Relaxed structures: P-4m2 CdZnTe2(100) [zincblende (110)] on P42/mnm GeO2(110)

2 cells of CdZnTe2(100) on 3 of GeO2(110), with [001] along [1-10]; the film is strained by −2.5% and −2.6% in the plane and +2.4% along its normal. The learned potential PET-MAD placed the film on the substrate, for up to three pairs of terminations. DFT then relaxed up to 6 Å on each side of the interface, with the rest of the substrate held and the rest of the film rigid, and the same atoms of each slab alone.

The interface (10 Cd, 36 Ge, 72 O, 20 Te and 10 Zn atoms), relaxed in r2SCAN+rVV10:
148
Lattice="0 6.2219 0 -8.6258 0 0 0 0 53.76" pbc="T T F"
O -5.753 0.003 6.641
O -2.878 0.003 6.641
O -0.003 0.003 6.641
O -7.189 1.957 7.739
O -4.314 1.957 7.739
O -1.438 1.957 7.739
O -7.19 4.259 7.73
O -4.315 4.259 7.73
O -1.44 4.259 7.73
Ge -7.191 6.22 7.715
Ge -4.315 6.22 7.715
Ge -1.44 6.22 7.715
Ge -5.752 3.109 8.025
Ge -2.877 3.109 8.025
Ge -0.002 3.109 8.025
O -5.75 6.217 9.081
O -2.875 6.217 9.081
O 0 6.217 9.081
O -5.751 3.111 9.823
O -2.876 3.111 9.823
O -0.001 3.111 9.823
O -7.189 1.223 11.007
O -4.313 1.223 11.007
O -1.438 1.223 11.007
O -7.188 4.997 11.011
O -4.313 4.997 11.011
O -1.438 4.997 11.011
Ge -5.751 6.221 10.953
Ge -2.876 6.221 10.953
Ge 0 6.221 10.953
Ge -7.188 3.11 11.062
Ge -4.313 3.11 11.062
Ge -1.438 3.11 11.062
O -5.751 3.111 12.219
O -2.875 3.111 12.219
O 0 3.111 12.219
O -5.751 0 12.909
O -2.875 0 12.909
O 0 0 12.909
Ge -7.188 0 14.119
Ge -4.313 0 14.119
Ge -1.438 0 14.119
O -7.188 1.901 14.119
O -4.313 1.901 14.119
O -1.438 1.901 14.119
Ge -5.751 3.111 14.119
Ge -2.875 3.111 14.119
Ge 0 3.111 14.119
O -7.188 4.321 14.119
O -4.313 4.321 14.119
O -1.438 4.321 14.119
O -5.751 0 15.33
O -2.875 0 15.33
O 0 0 15.33
O -5.751 3.111 16.02
O -2.875 3.111 16.02
O 0 3.111 16.02
Ge -5.751 0 17.23
Ge -2.875 0 17.23
Ge 0 0 17.23
O -7.188 1.21 17.23
O -4.313 1.21 17.23
O -1.438 1.21 17.23
Ge -7.188 3.111 17.23
Ge -4.313 3.111 17.23
Ge -1.438 3.111 17.23
O -7.188 5.012 17.23
O -4.313 5.012 17.23
O -1.438 5.012 17.23
O -5.751 3.111 18.44
O -2.875 3.111 18.44
O 0 3.111 18.44
O -5.751 0 19.131
O -2.875 0 19.131
O 0 0 19.131
Ge -7.167 0.001 20.342
Ge -4.333 0.001 20.341
O -7.189 1.896 20.349
O -4.31 1.896 20.349
O -1.437 1.899 20.342
O -7.188 4.326 20.334
O -4.312 4.327 20.334
O -1.437 4.324 20.342
Ge -1.438 6.221 20.279
Ge -5.75 3.111 20.37
Ge -2.874 3.113 20.373
Ge 0 3.112 20.372
O -2.87 0 21.51
O -0.006 6.221 21.509
O -5.75 0.004 21.598
O -5.753 3.112 22.237
O -2.866 3.118 22.262
O -0.006 3.12 22.257
Ge -2.871 6.212 23.302
Ge -0.006 6.213 23.302
O -7.233 1.184 23.521
O -4.268 1.184 23.52
O -1.439 1.172 23.482
Ge -7.183 3.123 23.534
Ge -4.321 3.123 23.533
O -1.438 5.028 23.471
Ge -5.751 0.003 23.581
Ge -1.434 3.106 23.559
O -7.232 5.045 23.561
O -4.27 5.044 23.561
O -8.618 3.103 24.707
O -5.753 3.117 24.659
O -2.881 3.1 24.7
Te -5.752 0.328 26.373
Te -1.441 6.204 26.481
Cd -8.087 1.919 26.564
Cd -3.418 1.922 26.561
Zn -5.754 5.024 28.56
Te -7.926 3.607 28.732
Te -3.582 3.607 28.731
Zn -1.442 5.12 28.834
Te -5.754 0.162 30.905
Te -1.441 0.292 31.043
Cd -7.848 1.969 30.986
Cd -3.659 1.969 30.986
Te -7.911 3.602 33.243
Te -3.598 3.602 33.243
Zn -5.755 5.08 33.242
Zn -1.442 5.08 33.242
Te -5.754 0.23 35.51
Te -1.441 0.23 35.51
Cd -7.91 1.98 35.51
Cd -3.598 1.98 35.51
Te -7.911 3.602 37.778
Te -3.598 3.602 37.778
Zn -5.755 5.08 37.778
Zn -1.442 5.08 37.778
Te -5.754 0.23 40.045
Te -1.441 0.23 40.045
Cd -7.91 1.98 40.046
Cd -3.598 1.98 40.046
Te -7.911 3.602 42.313
Te -3.598 3.602 42.313
Zn -5.755 5.08 42.313
Zn -1.442 5.08 42.313
Te -5.755 0.313 44.496
Te -1.442 0.313 44.496
Cd -7.91 2.098 44.714
Cd -3.597 2.098 44.714
Zn -5.759 4.677 46.284
Zn -1.446 4.677 46.284
Te -7.913 3.528 47.126
Te -3.601 3.528 47.126

The strained slab of P-4m2 CdZnTe2(100) [zincblende (110)] alone (10 Cd, 20 Te and 10 Zn atoms), relaxed in r2SCAN+rVV10:
40
Lattice="0 6.2219 0 -8.6258 0 0 0 0 34.56" pbc="T T F"
Te -5.758 0.015 6.837
Te -1.445 0.016 6.837
Cd -7.915 1.501 7.597
Cd -3.602 1.502 7.596
Zn -5.758 5.114 9.197
Zn -1.445 5.115 9.198
Te -7.914 3.608 9.331
Te -3.601 3.608 9.332
Te -5.755 0.214 11.532
Te -1.441 0.214 11.532
Cd -7.91 1.968 11.593
Cd -3.598 1.967 11.594
Te -7.913 3.618 13.825
Te -3.6 3.618 13.825
Zn -5.757 5.096 13.824
Zn -1.444 5.096 13.824
Te -5.755 0.246 16.092
Te -1.443 0.246 16.092
Cd -7.912 1.996 16.092
Cd -3.599 1.996 16.092
Te -7.913 3.618 18.36
Te -3.6 3.618 18.36
Zn -5.757 5.096 18.359
Zn -1.444 5.096 18.359
Te -5.755 0.246 20.627
Te -1.443 0.246 20.627
Cd -7.912 1.996 20.627
Cd -3.599 1.996 20.627
Te -7.913 3.618 22.895
Te -3.6 3.618 22.895
Zn -5.757 5.096 22.895
Zn -1.444 5.096 22.895
Te -5.756 0.329 25.078
Te -1.444 0.329 25.078
Cd -7.911 2.115 25.296
Cd -3.599 2.115 25.296
Zn -5.761 4.693 26.866
Zn -1.448 4.693 26.866
Te -7.915 3.545 27.707
Te -3.603 3.545 27.707

The interface (10 Cd, 36 Ge, 72 O, 20 Te and 10 Zn atoms), relaxed in r2SCAN+rVV10:
148
Lattice="0 6.2219 0 -8.6258 0 0 0 0 53.76" pbc="T T F"
O -5.753 0.003 6.763
O -2.878 0.003 6.763
O -0.003 0.003 6.763
Ge -7.191 6.22 7.838
Ge -4.315 6.22 7.838
Ge -1.44 6.22 7.838
O -7.189 1.957 7.861
O -4.314 1.957 7.861
O -1.438 1.957 7.861
O -7.19 4.259 7.852
O -4.315 4.259 7.852
O -1.44 4.259 7.852
Ge -5.752 3.109 8.148
Ge -2.877 3.109 8.148
Ge -0.002 3.109 8.148
O -5.75 6.217 9.203
O -2.875 6.217 9.203
O 0 6.217 9.203
O -5.751 3.111 9.945
O -2.876 3.111 9.945
O -0.001 3.111 9.945
O -7.189 1.223 11.129
O -4.313 1.223 11.129
O -1.438 1.223 11.129
O -7.188 4.997 11.133
O -4.313 4.997 11.133
O -1.438 4.997 11.133
Ge -5.751 6.221 11.076
Ge -2.876 6.221 11.076
Ge 0 6.221 11.076
Ge -7.188 3.11 11.184
Ge -4.313 3.11 11.184
Ge -1.438 3.11 11.184
O -5.751 3.111 12.341
O -2.875 3.111 12.341
O 0 3.111 12.341
O -5.751 0 13.032
O -2.875 0 13.032
O 0 0 13.032
Ge -7.188 0 14.242
Ge -4.313 0 14.242
Ge -1.438 0 14.242
O -7.188 1.901 14.242
O -4.313 1.901 14.242
O -1.438 1.901 14.242
Ge -5.751 3.111 14.242
Ge -2.875 3.111 14.242
Ge 0 3.111 14.242
O -7.188 4.321 14.242
O -4.313 4.321 14.242
O -1.438 4.321 14.242
O -5.751 0 15.452
O -2.875 0 15.452
O 0 0 15.452
O -5.751 3.111 16.143
O -2.875 3.111 16.143
O 0 3.111 16.143
Ge -5.751 0 17.353
Ge -2.875 0 17.353
Ge 0 0 17.353
O -7.188 1.21 17.353
O -4.313 1.21 17.353
O -1.438 1.21 17.353
Ge -7.188 3.111 17.353
Ge -4.313 3.111 17.353
Ge -1.438 3.111 17.353
O -7.188 5.012 17.353
O -4.313 5.012 17.353
O -1.438 5.012 17.353
O -5.751 3.111 18.563
O -2.875 3.111 18.563
O 0 3.111 18.563
O -5.751 0 19.254
O -2.875 0 19.254
O 0 0 19.254
Ge -1.438 6.218 20.399
O -7.194 1.89 20.472
O -4.31 1.891 20.468
O -1.44 1.893 20.484
Ge -5.752 3.111 20.486
Ge -2.876 3.115 20.496
Ge -0.002 3.114 20.496
O -7.19 4.325 20.451
O -4.315 4.326 20.457
O -1.439 4.325 20.459
Ge -7.167 6.218 20.463
Ge -4.334 6.218 20.464
O -2.867 6.201 21.628
O -0.009 6.203 21.628
O -5.751 6.199 21.717
O -8.624 3.154 22.4
O -5.747 3.158 22.352
O -2.87 3.156 22.4
Ge -2.866 0.005 23.427
Ge -0.005 0.006 23.427
O -1.436 1.199 23.541
O -7.244 1.217 23.579
O -4.255 1.214 23.58
Ge -7.175 3.145 23.646
Ge -4.32 3.144 23.646
O -1.435 5.033 23.608
Ge -5.751 0.038 23.713
Ge -1.435 3.115 23.684
O -7.238 5.064 23.709
O -4.262 5.066 23.708
O -5.747 3.161 24.76
O -8.607 3.066 24.853
O -2.888 3.066 24.852
Te -5.749 0.593 26.384
Te -1.436 0.174 26.478
Zn -8.152 1.948 26.489
Zn -3.346 1.948 26.489
Cd -5.75 4.968 28.459
Te -7.909 3.254 28.741
Te -3.59 3.254 28.742
Cd -1.437 4.986 28.858
Te -5.751 0.297 30.87
Te -1.438 0.457 31.021
Zn -7.843 1.848 30.981
Zn -3.658 1.848 30.981
Te -7.907 3.243 33.225
Te -3.594 3.243 33.225
Cd -5.751 4.993 33.226
Cd -1.438 4.993 33.226
Te -5.752 0.393 35.493
Te -1.439 0.393 35.493
Zn -7.909 1.872 35.493
Zn -3.596 1.872 35.493
Te -7.907 3.243 37.761
Te -3.594 3.243 37.761
Cd -5.751 4.993 37.761
Cd -1.438 4.993 37.761
Te -5.752 0.393 40.028
Te -1.439 0.393 40.028
Zn -7.909 1.872 40.028
Zn -3.596 1.872 40.028
Te -7.907 3.243 42.296
Te -3.594 3.243 42.296
Cd -5.751 4.993 42.296
Cd -1.438 4.993 42.296
Te -5.757 0.425 44.526
Te -1.444 0.425 44.526
Zn -7.914 1.93 44.62
Zn -3.601 1.93 44.62
Cd -5.757 4.529 46.248
Cd -1.444 4.529 46.248
Te -7.913 3.026 46.995
Te -3.6 3.026 46.995

The strained slab of P-4m2 CdZnTe2(100) [zincblende (110)] alone (10 Cd, 20 Te and 10 Zn atoms), relaxed in r2SCAN+rVV10:
40
Lattice="0 6.2219 0 -8.6258 0 0 0 0 34.56" pbc="T T F"
Te -1.443 0.331 6.849
Te -5.756 0.331 6.85
Zn -7.914 1.47 7.715
Zn -3.601 1.47 7.715
Cd -5.75 5.085 9.234
Cd -1.438 5.085 9.234
Te -7.908 3.317 9.515
Te -3.596 3.316 9.515
Te -5.752 0.392 11.63
Te -1.44 0.391 11.631
Zn -7.91 1.878 11.732
Zn -3.596 1.879 11.732
Te -7.906 3.288 13.941
Te -3.593 3.288 13.941
Cd -5.75 5.038 13.941
Cd -1.437 5.038 13.941
Te -5.751 0.438 16.209
Te -1.438 0.438 16.209
Zn -7.907 1.917 16.209
Zn -3.595 1.917 16.209
Te -7.906 3.288 18.476
Te -3.593 3.288 18.476
Cd -5.75 5.038 18.477
Cd -1.437 5.038 18.477
Te -5.751 0.438 20.744
Te -1.438 0.438 20.744
Zn -7.907 1.917 20.744
Zn -3.595 1.917 20.744
Te -7.906 3.288 23.011
Te -3.593 3.288 23.011
Cd -5.75 5.038 23.012
Cd -1.437 5.038 23.012
Te -5.755 0.47 25.241
Te -1.443 0.47 25.241
Zn -7.912 1.975 25.335
Zn -3.599 1.975 25.335
Cd -5.755 4.574 26.964
Cd -1.442 4.574 26.964
Te -7.911 3.071 27.71
Te -3.598 3.071 27.71
